Relaxed structures from a DFT study of the etch step *MoF3 + *F → MoF4(g) (the Mo is an adatom, and takes F from the terrace) on Mo(110) with 8.0 F per nm² on its terrace

They can include metastable forms and reference structures, such as a clean host or a free molecule. Learned potentials proposed many of the starting structures, and made any amorphous part.

A slab (F12Mo65), relaxed in r2SCAN+rVV10 with the first 32 atoms held:
77
Lattice="10.8912 0 0 -3.6304 10.2683 0 0 0 22.5" pbc="T T F"
Mo 0.908 1.284 6
Mo 3.63 1.284 6
Mo 6.353 1.284 6
Mo 9.076 1.284 6
Mo 0 3.851 6
Mo 2.723 3.851 6
Mo 5.446 3.851 6
Mo 8.168 3.851 6
Mo -0.908 6.418 6
Mo 1.815 6.418 6
Mo 4.538 6.418 6
Mo 7.261 6.418 6
Mo -1.815 8.985 6
Mo 0.908 8.985 6
Mo 3.63 8.985 6
Mo 6.353 8.985 6
Mo 0 0 8.223
Mo 2.723 0 8.223
Mo 5.446 0 8.223
Mo 8.168 0 8.223
Mo -0.908 2.567 8.223
Mo 1.815 2.567 8.223
Mo 4.538 2.567 8.223
Mo 7.261 2.567 8.223
Mo -1.815 5.134 8.223
Mo 0.908 5.134 8.223
Mo 3.63 5.134 8.223
Mo 6.353 5.134 8.223
Mo -2.723 7.701 8.223
Mo 0 7.701 8.223
Mo 2.723 7.701 8.223
Mo 5.446 7.701 8.223
Mo 3.618 1.276 10.395
Mo 9.052 1.3 10.433
Mo 2.699 3.844 10.39
Mo 8.174 3.874 10.449
Mo -0.878 6.424 10.45
Mo 1.804 6.426 10.446
Mo 4.569 6.429 10.404
Mo 7.269 6.428 10.405
Mo 0.881 1.284 10.494
Mo 6.329 1.302 10.487
Mo -0.009 3.849 10.496
Mo 5.428 3.852 10.457
Mo -1.816 8.987 10.496
Mo 0.908 8.99 10.478
Mo 3.616 8.992 10.493
Mo 6.338 8.996 10.489
Mo 2.756 0.001 12.64
Mo 5.248 0.112 12.63
Mo 1.86 2.545 12.565
Mo 7.29 2.517 12.618
Mo 4.35 2.588 12.64
Mo 3.556 5.173 12.573
Mo 6.305 5.189 12.622
Mo 8.983 5.22 12.551
Mo -2.639 7.642 12.63
Mo 5.433 7.634 12.622
Mo 2.809 7.71 12.61
Mo 8.17 0.08 12.651
Mo 10.653 0.141 12.655
Mo 9.864 2.639 12.725
Mo 0.986 5.181 12.705
Mo -0.054 7.603 12.717
F 1.428 0.875 14.032
F 0.673 3.432 14.022
F 1.539 8.641 14.015
F 6.972 8.608 14.011
F 6.836 0.884 14.093
F 4.253 8.645 14.052
F -1.259 8.668 14.095
F 9.241 4.034 14.232
F 6.708 3.858 14.335
F 0.349 6.296 14.325
Mo 4.788 4.769 14.644
F 4.551 2.763 14.764
F 4.261 6.169 15.742

A slab (F12Mo65), relaxed in r2SCAN+rVV10 with the first 32 atoms held:
77
Lattice="10.8912 0 0 -3.6304 10.2683 0 0 0 22.5" pbc="T T F"
Mo 0.908 1.284 6
Mo 3.63 1.284 6
Mo 6.353 1.284 6
Mo 9.076 1.284 6
Mo 0 3.851 6
Mo 2.723 3.851 6
Mo 5.446 3.851 6
Mo 8.168 3.851 6
Mo -0.908 6.418 6
Mo 1.815 6.418 6
Mo 4.538 6.418 6
Mo 7.261 6.418 6
Mo -1.815 8.985 6
Mo 0.908 8.985 6
Mo 3.63 8.985 6
Mo 6.353 8.985 6
Mo 0 0 8.223
Mo 2.723 0 8.223
Mo 5.446 0 8.223
Mo 8.168 0 8.223
Mo -0.908 2.567 8.223
Mo 1.815 2.567 8.223
Mo 4.538 2.567 8.223
Mo 7.261 2.567 8.223
Mo -1.815 5.134 8.223
Mo 0.908 5.134 8.223
Mo 3.63 5.134 8.223
Mo 6.353 5.134 8.223
Mo -2.723 7.701 8.223
Mo 0 7.701 8.223
Mo 2.723 7.701 8.223
Mo 5.446 7.701 8.223
Mo 3.621 1.284 10.413
Mo 2.719 3.839 10.391
Mo 8.152 3.876 10.438
Mo 1.796 6.435 10.439
Mo 4.57 6.441 10.417
Mo 0.909 8.99 10.435
Mo 6.322 9.005 10.446
Mo 0.891 1.289 10.491
Mo 6.336 1.294 10.498
Mo 9.054 1.306 10.466
Mo 0.005 3.856 10.463
Mo 5.435 3.858 10.474
Mo -0.909 6.425 10.491
Mo 7.283 6.417 10.454
Mo -1.82 8.994 10.473
Mo 3.606 8.992 10.496
Mo 3.519 5.218 12.55
Mo 5.262 0.051 12.633
Mo 1.816 2.596 12.585
Mo 4.421 2.58 12.602
Mo -1.802 5.144 12.581
Mo 0.916 5.117 12.622
Mo 5.455 7.682 12.559
Mo 7.991 7.855 12.636
Mo 7.19 10.247 12.626
Mo -0.888 10.258 12.592
Mo 8.162 0.085 12.659
Mo 7.329 2.636 12.732
Mo 9.752 2.655 12.671
Mo 6.255 5.106 12.744
Mo 2.68 7.672 12.655
Mo 0.055 7.752 12.673
F 1.489 0.91 14.002
F 0.496 3.401 14.037
F 7.956 6.152 14.026
F 4.252 8.624 14.005
F 6.785 0.91 14.054
F -0.283 6.068 14.055
F -1.29 8.589 14.07
F 9.702 0.882 14.165
F 1.553 8.587 14.186
F 6.814 3.819 14.464
Mo 4.674 4.739 14.606
F 4.466 2.742 14.737
F 4.688 6.228 15.741

A slab (F12Mo65), relaxed in r2SCAN+rVV10 with the first 32 atoms held:
77
Lattice="10.8912 0 0 -3.6304 10.2683 0 0 0 22.5" pbc="T T F"
Mo 0.908 1.284 6
Mo 3.63 1.284 6
Mo 6.353 1.284 6
Mo 9.076 1.284 6
Mo 0 3.851 6
Mo 2.723 3.851 6
Mo 5.446 3.851 6
Mo 8.168 3.851 6
Mo -0.908 6.418 6
Mo 1.815 6.418 6
Mo 4.538 6.418 6
Mo 7.261 6.418 6
Mo -1.815 8.985 6
Mo 0.908 8.985 6
Mo 3.63 8.985 6
Mo 6.353 8.985 6
Mo 0 0 8.223
Mo 2.723 0 8.223
Mo 5.446 0 8.223
Mo 8.168 0 8.223
Mo -0.908 2.567 8.223
Mo 1.815 2.567 8.223
Mo 4.538 2.567 8.223
Mo 7.261 2.567 8.223
Mo -1.815 5.134 8.223
Mo 0.908 5.134 8.223
Mo 3.63 5.134 8.223
Mo 6.353 5.134 8.223
Mo -2.723 7.701 8.223
Mo 0 7.701 8.223
Mo 2.723 7.701 8.223
Mo 5.446 7.701 8.223
Mo 3.615 1.287 10.409
Mo 9.043 1.303 10.44
Mo 5.428 3.834 10.429
Mo 2.726 3.856 10.431
Mo 1.809 6.431 10.437
Mo 4.516 6.436 10.435
Mo 7.274 6.441 10.386
Mo 0.914 8.975 10.45
Mo 0.904 1.29 10.478
Mo 6.341 1.287 10.473
Mo -0.015 3.864 10.491
Mo 8.159 3.868 10.465
Mo -0.903 6.415 10.488
Mo -1.802 8.987 10.506
Mo 3.634 8.998 10.487
Mo 6.345 8.991 10.49
Mo 6.264 5.183 12.545
Mo 5.344 0.123 12.56
Mo 8.159 0.063 12.645
Mo 1.806 2.566 12.588
Mo 4.436 2.592 12.597
Mo 0.944 5.053 12.601
Mo 8.111 7.623 12.616
Mo 5.462 7.69 12.618
Mo -0.817 10.227 12.633
Mo 10.708 0.161 12.662
Mo 9.918 2.497 12.65
Mo 3.527 5.197 12.658
Mo 8.868 5.189 12.653
Mo 2.7 7.664 12.67
Mo 0.108 7.789 12.689
Mo 7.177 2.669 12.778
F 1.521 0.844 14.044
F 0.551 3.426 14.05
F -0.392 5.948 13.968
F -1.319 8.548 14.039
F 4.183 8.609 14.039
F 6.869 0.879 14.102
F 6.93 8.625 14.058
F 8.771 3.365 14.163
F 1.466 7.84 14.328
F 4.487 2.62 14.703
Mo 5.661 4.278 14.687
F 3.751 4.972 14.77
F 7.033 4.831 15.799

A slab (F12Mo65, net moment 0.6 μB), relaxed in r2SCAN+rVV10 with the first 32 atoms held:
77
Lattice="10.8912 0 0 -3.6304 10.2683 0 0 0 22.5" pbc="T T F"
Mo 0.908 1.284 6
Mo 3.63 1.284 6
Mo 6.353 1.284 6
Mo 9.076 1.284 6
Mo 0 3.851 6
Mo 2.723 3.851 6
Mo 5.446 3.851 6
Mo 8.168 3.851 6
Mo -0.908 6.418 6
Mo 1.815 6.418 6
Mo 4.538 6.418 6
Mo 7.261 6.418 6
Mo -1.815 8.985 6
Mo 0.908 8.985 6
Mo 3.63 8.985 6
Mo 6.353 8.985 6
Mo 0 0 8.223
Mo 2.723 0 8.223
Mo 5.446 0 8.223
Mo 8.168 0 8.223
Mo -0.908 2.567 8.223
Mo 1.815 2.567 8.223
Mo 4.538 2.567 8.223
Mo 7.261 2.567 8.223
Mo -1.815 5.134 8.223
Mo 0.908 5.134 8.223
Mo 3.63 5.134 8.223
Mo 6.353 5.134 8.223
Mo -2.723 7.701 8.223
Mo 0 7.701 8.223
Mo 2.723 7.701 8.223
Mo 5.446 7.701 8.223
Mo 3.616 1.288 10.41
Mo 9.043 1.303 10.442
Mo 5.427 3.838 10.428
Mo 2.727 3.855 10.431
Mo 1.809 6.43 10.439
Mo 4.516 6.436 10.436
Mo 7.273 6.44 10.389
Mo 0.914 8.975 10.449
Mo 0.904 1.291 10.478
Mo 6.339 1.286 10.471
Mo -0.014 3.864 10.491
Mo 8.161 3.867 10.461
Mo -0.905 6.417 10.487
Mo -1.803 8.987 10.506
Mo 3.634 8.998 10.487
Mo 6.346 8.991 10.488
Mo 5.345 0.12 12.561
Mo 8.157 0.064 12.64
Mo 1.806 2.568 12.587
Mo 4.441 2.593 12.601
Mo 0.941 5.051 12.596
Mo 6.264 5.181 12.552
Mo 8.11 7.622 12.621
Mo 5.467 7.684 12.617
Mo -0.815 10.227 12.633
Mo 10.709 0.161 12.663
Mo 9.922 2.5 12.653
Mo 3.536 5.194 12.653
Mo 8.869 5.186 12.653
Mo 2.699 7.67 12.668
Mo 0.11 7.789 12.689
Mo 7.192 2.676 12.753
F 1.524 0.844 14.043
F -0.392 5.947 13.966
F -1.319 8.545 14.041
F 4.191 8.605 14.038
F 6.869 0.884 14.096
F 0.552 3.422 14.054
F 6.931 8.633 14.061
F 8.768 3.367 14.165
F 1.468 7.839 14.33
F 4.459 2.615 14.717
Mo 5.62 4.269 14.727
F 3.739 5.006 14.781
F 6.995 4.805 15.845

A slab (F8Mo64), relaxed in r2SCAN+rVV10 with the first 32 atoms held:
72
Lattice="10.8912 0 0 -3.6304 10.2683 0 0 0 22.5" pbc="T T F"
Mo 0.908 1.284 6
Mo 3.63 1.284 6
Mo 6.353 1.284 6
Mo 9.076 1.284 6
Mo 0 3.851 6
Mo 2.723 3.851 6
Mo 5.446 3.851 6
Mo 8.168 3.851 6
Mo -0.908 6.418 6
Mo 1.815 6.418 6
Mo 4.538 6.418 6
Mo 7.261 6.418 6
Mo -1.815 8.985 6
Mo 0.908 8.985 6
Mo 3.63 8.985 6
Mo 6.353 8.985 6
Mo 0 0 8.223
Mo 2.723 0 8.223
Mo 5.446 0 8.223
Mo 8.168 0 8.223
Mo -0.908 2.567 8.223
Mo 1.815 2.567 8.223
Mo 4.538 2.567 8.223
Mo 7.261 2.567 8.223
Mo -1.815 5.134 8.223
Mo 0.908 5.134 8.223
Mo 3.63 5.134 8.223
Mo 6.353 5.134 8.223
Mo -2.723 7.701 8.223
Mo 0 7.701 8.223
Mo 2.723 7.701 8.223
Mo 5.446 7.701 8.223
Mo 3.617 1.301 10.414
Mo 9.047 1.304 10.425
Mo 2.726 3.858 10.416
Mo 5.449 3.851 10.444
Mo 8.164 3.872 10.433
Mo 1.799 6.431 10.447
Mo 4.524 6.427 10.441
Mo 7.25 6.418 10.426
Mo 0.899 1.294 10.488
Mo 6.353 1.285 10.466
Mo 0.006 3.858 10.479
Mo -0.906 6.421 10.468
Mo -1.815 8.986 10.497
Mo 0.91 8.979 10.463
Mo 3.631 8.984 10.501
Mo 6.339 8.989 10.491
Mo 10.693 0.143 12.635
Mo 5.312 0.151 12.571
Mo 1.84 2.586 12.642
Mo 4.445 2.649 12.551
Mo 7.286 2.585 12.636
Mo 9.863 2.61 12.613
Mo 0.954 5.048 12.596
Mo 6.334 5.142 12.559
Mo 3.598 5.156 12.565
Mo 8.939 5.226 12.61
Mo 5.452 7.653 12.634
Mo 8.124 7.684 12.637
Mo -0.827 10.224 12.648
Mo 8.171 0.065 12.658
Mo 2.713 7.614 12.679
Mo 0.049 7.763 12.696
F 1.464 0.85 14.026
F -0.372 5.922 14.007
F 4.186 8.621 14.039
F 6.862 0.9 14.101
F 0.461 3.342 14.081
F -1.314 8.561 14.092
F 6.908 8.63 14.075
F 1.447 7.93 14.292

A slab (F8Mo64), relaxed in r2SCAN+rVV10 with the first 32 atoms held:
72
Lattice="10.8912 0 0 -3.6304 10.2683 0 0 0 22.5" pbc="T T F"
Mo 0.908 1.284 6
Mo 3.63 1.284 6
Mo 6.353 1.284 6
Mo 9.076 1.284 6
Mo 0 3.851 6
Mo 2.723 3.851 6
Mo 5.446 3.851 6
Mo 8.168 3.851 6
Mo -0.908 6.418 6
Mo 1.815 6.418 6
Mo 4.538 6.418 6
Mo 7.261 6.418 6
Mo -1.815 8.985 6
Mo 0.908 8.985 6
Mo 3.63 8.985 6
Mo 6.353 8.985 6
Mo 0 0 8.223
Mo 2.723 0 8.223
Mo 5.446 0 8.223
Mo 8.168 0 8.223
Mo -0.908 2.567 8.223
Mo 1.815 2.567 8.223
Mo 4.538 2.567 8.223
Mo 7.261 2.567 8.223
Mo -1.815 5.134 8.223
Mo 0.908 5.134 8.223
Mo 3.63 5.134 8.223
Mo 6.353 5.134 8.223
Mo -2.723 7.701 8.223
Mo 0 7.701 8.223
Mo 2.723 7.701 8.223
Mo 5.446 7.701 8.223
Mo 0.91 1.282 10.461
Mo 3.648 1.271 10.453
Mo 6.355 1.282 10.462
Mo 9.093 1.271 10.453
Mo 0.017 3.838 10.453
Mo 2.724 3.849 10.462
Mo 5.462 3.838 10.453
Mo 8.171 3.849 10.461
Mo -0.906 6.416 10.462
Mo 1.832 6.406 10.453
Mo 4.54 6.416 10.461
Mo 7.278 6.406 10.453
Mo -1.798 8.972 10.453
Mo 0.91 8.982 10.462
Mo 3.648 8.972 10.453
Mo 6.355 8.983 10.462
Mo 2.675 0.032 12.585
Mo 8.122 0.032 12.584
Mo 4.491 2.6 12.583
Mo 9.938 2.599 12.583
Mo 0.861 5.167 12.584
Mo 6.307 5.165 12.582
Mo 2.676 7.733 12.584
Mo 8.121 7.732 12.583
Mo 1.965 2.461 12.669
Mo 7.411 2.463 12.668
Mo -1.665 5.03 12.668
Mo 3.781 5.029 12.668
Mo 0.152 7.598 12.669
Mo 5.594 7.596 12.668
Mo -3.479 10.164 12.668
Mo 1.966 10.163 12.668
F 0.249 1.747 14.075
F 5.694 1.746 14.072
F 2.066 4.313 14.072
F 7.508 4.311 14.073
F -1.57 6.878 14.072
F 3.88 6.881 14.073
F 0.246 9.445 14.073
F 5.694 9.443 14.072

A slab (F8Mo64), relaxed in r2SCAN+rVV10 with the first 32 atoms held:
72
Lattice="10.8912 0 0 -3.6304 10.2683 0 0 0 22.5" pbc="T T F"
Mo 0.908 1.284 6
Mo 3.63 1.284 6
Mo 6.353 1.284 6
Mo 9.076 1.284 6
Mo 0 3.851 6
Mo 2.723 3.851 6
Mo 5.446 3.851 6
Mo 8.168 3.851 6
Mo -0.908 6.418 6
Mo 1.815 6.418 6
Mo 4.538 6.418 6
Mo 7.261 6.418 6
Mo -1.815 8.985 6
Mo 0.908 8.985 6
Mo 3.63 8.985 6
Mo 6.353 8.985 6
Mo 0 0 8.223
Mo 2.723 0 8.223
Mo 5.446 0 8.223
Mo 8.168 0 8.223
Mo -0.908 2.567 8.223
Mo 1.815 2.567 8.223
Mo 4.538 2.567 8.223
Mo 7.261 2.567 8.223
Mo -1.815 5.134 8.223
Mo 0.908 5.134 8.223
Mo 3.63 5.134 8.223
Mo 6.353 5.134 8.223
Mo -2.723 7.701 8.223
Mo 0 7.701 8.223
Mo 2.723 7.701 8.223
Mo 5.446 7.701 8.223
Mo 0.905 1.285 10.461
Mo 3.614 1.295 10.453
Mo 6.35 1.285 10.461
Mo 9.059 1.295 10.453
Mo -0.018 3.863 10.453
Mo 2.72 3.852 10.461
Mo 5.428 3.864 10.453
Mo 8.166 3.852 10.461
Mo -0.911 6.42 10.461
Mo 1.798 6.43 10.454
Mo 4.535 6.419 10.461
Mo 7.244 6.431 10.453
Mo -1.833 8.999 10.453
Mo 0.905 8.985 10.462
Mo 3.613 8.997 10.453
Mo 6.351 8.986 10.461
Mo -0.862 2.535 12.583
Mo 4.584 2.536 12.583
Mo 0.952 5.102 12.583
Mo 6.399 5.103 12.582
Mo -2.677 7.671 12.584
Mo 2.769 7.669 12.583
Mo -0.861 10.237 12.584
Mo 4.584 10.236 12.583
Mo 5.298 0.108 12.669
Mo 10.742 0.106 12.668
Mo 1.666 2.674 12.668
Mo 7.111 2.675 12.668
Mo 3.48 5.239 12.669
Mo 8.927 5.242 12.669
Mo -0.149 7.809 12.668
Mo 5.294 7.808 12.668
F 1.565 0.82 14.073
F 7.01 0.819 14.073
F 3.379 3.388 14.073
F 8.824 3.386 14.072
F -0.251 5.952 14.074
F 5.196 5.954 14.072
F 1.564 8.521 14.073
F 7.011 8.523 14.074

A slab (F12Mo65, net moment 0.5 μB), relaxed in r2SCAN+rVV10 with the first 32 atoms held:
77
Lattice="10.8912 0 0 -3.6304 10.2683 0 0 0 22.5" pbc="T T F"
Mo 0.908 1.284 6
Mo 3.63 1.284 6
Mo 6.353 1.284 6
Mo 9.076 1.284 6
Mo 0 3.851 6
Mo 2.723 3.851 6
Mo 5.446 3.851 6
Mo 8.168 3.851 6
Mo -0.908 6.418 6
Mo 1.815 6.418 6
Mo 4.538 6.418 6
Mo 7.261 6.418 6
Mo -1.815 8.985 6
Mo 0.908 8.985 6
Mo 3.63 8.985 6
Mo 6.353 8.985 6
Mo 0 0 8.223
Mo 2.723 0 8.223
Mo 5.446 0 8.223
Mo 8.168 0 8.223
Mo -0.908 2.567 8.223
Mo 1.815 2.567 8.223
Mo 4.538 2.567 8.223
Mo 7.261 2.567 8.223
Mo -1.815 5.134 8.223
Mo 0.908 5.134 8.223
Mo 3.63 5.134 8.223
Mo 6.353 5.134 8.223
Mo -2.723 7.701 8.223
Mo 0 7.701 8.223
Mo 2.723 7.701 8.223
Mo 5.446 7.701 8.223
Mo 3.647 1.259 10.416
Mo 6.365 1.296 10.45
Mo 9.071 1.29 10.428
Mo 5.435 3.842 10.42
Mo 8.177 3.857 10.428
Mo 1.834 6.389 10.435
Mo 4.541 6.425 10.448
Mo 7.277 6.452 10.37
Mo 6.344 8.988 10.437
Mo 0.91 1.263 10.469
Mo 0.011 3.833 10.502
Mo 2.741 3.836 10.493
Mo -0.897 6.41 10.485
Mo -1.801 8.982 10.509
Mo 0.924 8.966 10.502
Mo 3.632 8.998 10.497
Mo 6.382 5.136 12.51
Mo 2.784 0.014 12.625
Mo 8.215 0.016 12.602
Mo 10.807 0.046 12.616
Mo 1.948 2.386 12.633
Mo 4.577 2.494 12.601
Mo 7.345 2.592 12.629
Mo 9.951 2.604 12.627
Mo 0.949 5.14 12.645
Mo 9.052 5.188 12.595
Mo 2.776 7.612 12.631
Mo 5.525 7.636 12.614
Mo 8.06 7.707 12.636
Mo 5.436 0.082 12.661
Mo 3.636 5.182 12.729
Mo 0.215 7.549 12.672
F -0.593 4.278 14.037
F -2.37 9.415 13.994
F 0.317 1.72 14.083
F 2.054 4.035 14.052
F -1.508 6.877 14.053
F 0.344 9.334 14.096
F 4.178 7.906 14.198
F 3.184 10.25 14.208
F 4.553 2.596 14.696
Mo 5.818 4.167 14.672
F 7.262 2.751 14.775
F 4.135 5.242 14.851
F 6.821 5.323 15.746

A slab (F12Mo65, net moment 0.6 μB), relaxed in r2SCAN+rVV10 with the first 32 atoms held:
77
Lattice="10.8912 0 0 -3.6304 10.2683 0 0 0 22.5" pbc="T T F"
Mo 0.908 1.284 6
Mo 3.63 1.284 6
Mo 6.353 1.284 6
Mo 9.076 1.284 6
Mo 0 3.851 6
Mo 2.723 3.851 6
Mo 5.446 3.851 6
Mo 8.168 3.851 6
Mo -0.908 6.418 6
Mo 1.815 6.418 6
Mo 4.538 6.418 6
Mo 7.261 6.418 6
Mo -1.815 8.985 6
Mo 0.908 8.985 6
Mo 3.63 8.985 6
Mo 6.353 8.985 6
Mo 0 0 8.223
Mo 2.723 0 8.223
Mo 5.446 0 8.223
Mo 8.168 0 8.223
Mo -0.908 2.567 8.223
Mo 1.815 2.567 8.223
Mo 4.538 2.567 8.223
Mo 7.261 2.567 8.223
Mo -1.815 5.134 8.223
Mo 0.908 5.134 8.223
Mo 3.63 5.134 8.223
Mo 6.353 5.134 8.223
Mo -2.723 7.701 8.223
Mo 0 7.701 8.223
Mo 2.723 7.701 8.223
Mo 5.446 7.701 8.223
Mo 3.626 1.241 10.403
Mo 9.065 1.292 10.426
Mo 5.453 3.846 10.402
Mo 8.166 3.87 10.437
Mo 1.835 6.387 10.44
Mo 7.279 6.452 10.388
Mo 6.344 8.989 10.418
Mo 0.897 1.264 10.473
Mo 6.352 1.294 10.454
Mo 0.011 3.831 10.508
Mo 2.741 3.821 10.495
Mo -0.882 6.407 10.49
Mo 4.557 6.411 10.463
Mo -1.81 8.977 10.51
Mo 0.925 8.958 10.498
Mo 3.633 8.99 10.486
Mo 2.788 0.015 12.607
Mo 5.445 0.041 12.646
Mo 8.217 0.005 12.578
Mo 10.803 0.039 12.623
Mo 4.542 2.461 12.618
Mo 7.302 2.613 12.615
Mo 9.928 2.607 12.627
Mo 3.688 5.128 12.628
Mo -1.814 5.172 12.579
Mo 6.449 5.219 12.591
Mo 2.78 7.621 12.619
Mo 5.513 7.687 12.613
Mo 8.074 7.753 12.616
Mo 1.932 2.43 12.652
Mo 0.969 5.108 12.684
Mo 0.229 7.522 12.679
F -1.532 6.866 14.038
F -2.36 9.425 13.997
F 0.246 1.644 14.073
F -0.678 4.241 14.065
F 0.342 9.326 14.084
F 1.81 3.874 14.175
F 4.17 7.768 14.22
F 3.203 10.175 14.193
Mo 5.516 3.851 14.549
F 6.718 5.467 14.711
F 4.334 2.227 14.753
F 7.155 2.692 14.771
F 3.967 5.091 14.79

A slab (F12Mo65), relaxed in r2SCAN+rVV10 with the first 32 atoms held:
77
Lattice="10.8912 0 0 -3.6304 10.2683 0 0 0 22.5" pbc="T T F"
Mo 0.908 1.284 6
Mo 3.63 1.284 6
Mo 6.353 1.284 6
Mo 9.076 1.284 6
Mo 0 3.851 6
Mo 2.723 3.851 6
Mo 5.446 3.851 6
Mo 8.168 3.851 6
Mo -0.908 6.418 6
Mo 1.815 6.418 6
Mo 4.538 6.418 6
Mo 7.261 6.418 6
Mo -1.815 8.985 6
Mo 0.908 8.985 6
Mo 3.63 8.985 6
Mo 6.353 8.985 6
Mo 0 0 8.223
Mo 2.723 0 8.223
Mo 5.446 0 8.223
Mo 8.168 0 8.223
Mo -0.908 2.567 8.223
Mo 1.815 2.567 8.223
Mo 4.538 2.567 8.223
Mo 7.261 2.567 8.223
Mo -1.815 5.134 8.223
Mo 0.908 5.134 8.223
Mo 3.63 5.134 8.223
Mo 6.353 5.134 8.223
Mo -2.723 7.701 8.223
Mo 0 7.701 8.223
Mo 2.723 7.701 8.223
Mo 5.446 7.701 8.223
Mo 3.608 1.254 10.373
Mo 6.363 1.279 10.435
Mo 9.069 1.28 10.422
Mo 8.166 3.85 10.43
Mo 5.462 3.857 10.406
Mo 7.271 6.428 10.402
Mo 6.359 8.98 10.409
Mo 0.899 1.275 10.488
Mo 0.003 3.832 10.518
Mo 2.721 3.835 10.484
Mo -0.887 6.406 10.5
Mo 1.836 6.4 10.455
Mo 4.541 6.415 10.472
Mo -1.815 8.973 10.511
Mo 0.931 8.961 10.511
Mo 3.64 8.968 10.489
Mo 4.584 2.537 12.527
Mo 10.804 0.026 12.631
Mo 2.798 0.059 12.627
Mo 5.387 0.069 12.591
Mo 7.319 2.545 12.642
Mo 9.895 2.601 12.648
Mo 3.637 5.152 12.618
Mo 6.453 5.153 12.574
Mo 9.047 5.153 12.589
Mo 5.556 7.645 12.625
Mo 8.08 7.751 12.632
Mo 4.62 10.238 12.563
Mo 1.995 2.478 12.683
Mo 0.993 5.14 12.708
Mo 0.231 7.522 12.694
Mo 2.831 7.65 12.725
F -1.531 6.85 14.044
F -2.355 9.423 14.003
F 3.079 9.595 14.017
F 0.197 1.608 14.07
F -0.723 4.222 14.063
F 0.315 9.291 14.081
F 1.695 3.83 14.23
F 4.327 7.493 14.277
Mo 5.324 3.512 14.665
F 6.484 5.15 14.67
F 7.094 2.577 14.815
F 3.923 4.902 14.803
F 4.423 2.243 15.689
